Relaxed point defects in TiTa3N4 (P-6m2)

Each is one defect in a periodic cell, named by the atoms that it adds and removes. Nearby atoms may have rearranged, and its site needn't be the most stable one. Unless it was free, the lattice is the bulk crystal's, which may come from another functional.

Cu in place of one Ti atom (CuN36Ta27Ti8), relaxed in r2SCAN:
72
Lattice="8.7775 5.0677 0 -8.7775 5.0677 0 2.9258 5.0677 8.5202" pbc="T T T"
Ta -4.377 2.531 -0.001
Ta 4.384 2.532 -0.001
Ta 0.004 5.079 -0.001
Ti 2.929 5.07 0.004
Cu 0.004 10.138 0.125
N 0.003 1.776 1.443
N -4.379 4.228 1.412
N -1.465 4.229 1.412
N 1.473 4.23 1.415
N 4.385 4.228 1.416
N -5.87 6.747 1.405
N 5.877 6.746 1.405
N -2.923 6.752 1.412
N 0.004 6.784 1.405
N 2.931 6.751 1.416
N -1.532 9.25 1.443
N 1.54 9.251 1.443
Ta 1.454 2.553 2.843
Ti -2.922 5.069 2.837
Ta 0.005 5.062 2.841
Ta 5.846 5.05 2.843
Ta -4.38 7.609 2.841
Ta -1.479 7.606 2.841
Ta 1.488 7.606 2.843
Ta 4.385 7.605 2.841
Ta 7.33 7.618 2.841
Ti 0.003 10.137 2.799
Ta 2.936 10.119 2.841
Ti 2.929 5.07 2.86
N -1.45 9.295 4.249
N 1.46 9.3 4.249
N 0 11.817 4.249
N -1.464 4.227 4.258
N 1.471 4.231 4.274
N 4.384 4.227 4.274
N -5.85 6.761 4.259
N -2.922 6.754 4.258
N 0.006 6.759 4.259
N 2.932 6.751 4.274
N 5.854 6.757 4.259
N 4.396 9.296 4.258
Ta -0.006 5.047 5.677
Ta -4.361 7.607 5.677
Ta -1.463 7.607 5.679
Ta 1.482 7.624 5.676
Ta 4.377 7.623 5.677
Ta 7.323 7.605 5.678
Ta -2.912 10.114 5.676
Ti 0.003 10.137 5.668
Ta 2.928 10.132 5.678
Ti 5.855 10.137 5.681
Ta 1.441 12.674 5.676
Ti 2.929 5.069 5.776
N 0.025 6.746 7.112
N 5.834 6.747 7.112
N 2.93 6.86 7.064
N -4.298 9.242 7.064
N 10.156 9.242 7.064
N -1.45 9.294 7.103
N 1.461 9.301 7.103
N 4.398 9.301 7.106
N 7.308 9.294 7.106
N -0.001 11.818 7.103
N 5.859 11.818 7.106
N 2.929 11.851 7.112
Ta 1.504 7.638 8.516
Ta 4.355 7.638 8.518
Ta -2.912 10.088 8.516
Ti 0.004 10.137 8.516
Ta 8.77 10.087 8.518
Ta 1.418 12.687 8.516
Ta 4.441 12.686 8.518

Cu in place of one Ta atom (CuN36Ta26Ti9, net moment 3.3 μB), relaxed in r2SCAN:
72
Lattice="8.7775 5.0677 0 -8.7775 5.0677 0 2.9258 5.0677 8.5202" pbc="T T T"
Ta -1.437 2.49 0.002
Cu 1.425 2.556 0
Ta 5.835 5.047 0
Ta -5.809 5.064 0.002
Ti -2.904 5.055 0
Ti 2.894 5.108 0.002
Ta 1.472 7.626 0
Ta 4.377 7.609 0.007
N -4.381 4.221 1.422
N -1.441 4.21 1.402
N 4.367 4.207 1.401
N -5.762 6.705 1.442
N -2.922 6.75 1.413
N -0.003 6.761 1.413
N 2.927 6.763 1.423
N 5.845 6.758 1.421
N -1.467 9.289 1.413
N 1.467 9.318 1.403
N -0.094 1.622 1.456
N 1.474 4.338 1.455
Ta 1.451 2.541 2.749
Ta 5.837 5.049 2.843
Ti -2.918 5.06 2.849
Ta 0 5.056 2.836
Ti 2.923 5.074 2.84
Ta -4.373 7.609 2.837
Ta -1.475 7.613 2.838
Ta 1.476 7.623 2.843
Ta 7.323 7.606 2.84
Ti -0.004 10.136 2.834
Ta 2.93 10.116 2.842
Ta 4.374 7.605 2.865
N 1.463 4.216 4.235
N -5.859 6.764 4.237
N 8.788 6.76 4.235
N 4.38 4.228 4.26
N -2.929 6.752 4.26
N 0.001 6.756 4.26
N 2.932 6.761 4.285
N 5.842 6.76 4.283
N -1.46 9.296 4.26
N 1.459 9.296 4.256
N 4.391 9.281 4.285
N 7.308 9.291 4.264
Ta -0.012 5.046 5.677
Ti 2.919 5.067 5.68
Ta -4.38 7.623 5.677
Ta -1.479 7.606 5.682
Ta 1.473 7.607 5.685
Ta 7.333 7.607 5.678
Ta -2.924 10.118 5.683
Ti 0.01 10.132 5.671
Ta 2.926 10.125 5.681
Ti 5.849 10.138 5.686
Ta 1.452 12.68 5.655
Ta 4.376 7.608 5.771
N 2.832 6.69 7.065
N 5.942 6.705 7.078
N -0.005 6.758 7.107
N -4.386 9.318 7.119
N -1.455 9.291 7.107
N 1.485 9.278 7.118
N 7.293 9.274 7.117
N 10.236 9.287 7.098
N 4.4 9.406 7.064
N 0.006 11.819 7.098
N 2.921 11.829 7.099
N 5.851 11.829 7.107
Ta 2.977 10.135 8.518
Ti 11.653 10.143 8.518
Ta -1.438 12.634 8.518
Ta 1.45 12.676 8.513

Cu in place of one N atom (CuN35Ta27Ti9, net moment 1.5 μB), relaxed in r2SCAN:
72
Lattice="8.7775 5.0677 0 -8.7775 5.0677 0 2.9258 5.0677 8.5202" pbc="T T T"
Ta -4.378 2.548 0.006
Ta 1.451 2.54 0.002
Ta 4.383 2.56 0.005
Ta 5.864 5.039 0.004
Ti 2.95 5.077 0.012
Ta -1.471 7.586 0.007
Ta 1.493 7.607 0.001
N -0.001 1.646 1.418
N 1.499 4.245 1.422
N 4.395 4.232 1.423
N -4.41 4.259 1.418
Cu -1.727 4.375 1.42
N 5.875 6.73 1.419
N -5.865 6.764 1.42
N -2.968 6.757 1.422
N 0.035 6.75 1.421
N 2.959 6.762 1.421
N -1.451 9.259 1.419
N 1.459 9.281 1.417
Ta 1.451 2.541 2.838
Ta 5.862 5.039 2.839
Ti 2.95 5.076 2.841
Ta -4.394 7.629 2.841
Ta -1.47 7.585 2.834
Ta 1.494 7.605 2.836
Ta 4.398 7.616 2.833
Ti 0.004 10.11 2.828
Ta 2.901 10.128 2.835
Ta 0.087 5.061 2.885
Ta 7.363 7.529 2.88
Ti -3.075 5.156 3.038
N 1.496 4.222 4.28
N 4.39 4.228 4.264
N 5.853 6.745 4.265
N -2.933 6.774 4.292
N 0.012 6.759 4.267
N 2.945 6.756 4.253
N -1.458 9.273 4.251
N 1.462 9.284 4.252
N 4.371 9.288 4.286
N 7.315 9.294 4.318
N 0.018 11.802 4.271
N 2.921 11.83 4.268
Ti 0.009 10.126 5.634
Ta 0.002 5.044 5.691
Ti 2.94 5.059 5.68
Ta -4.374 7.616 5.688
Ta -1.471 7.606 5.68
Ta 1.485 7.612 5.669
Ta 4.38 7.6 5.68
Ta 7.328 7.617 5.684
Ta -2.931 10.116 5.673
Ta 2.919 10.116 5.677
Ti 5.864 10.132 5.726
Ta 1.46 12.678 5.681
N 1.461 9.289 7.043
N 0.004 6.746 7.093
N 2.944 6.729 7.08
N 5.845 6.758 7.092
N -4.393 9.287 7.096
N -1.482 9.288 7.068
N 4.417 9.287 7.09
N 7.319 9.295 7.109
N 10.251 9.275 7.107
N -0.007 11.841 7.075
N 2.937 11.829 7.095
N 5.869 11.829 7.11
Ti -0.151 10.221 8.322
Ta 1.512 7.529 8.475
Ta -2.952 10.127 8.519
Ta 3.012 10.13 8.48
Ti 2.931 15.178 8.519
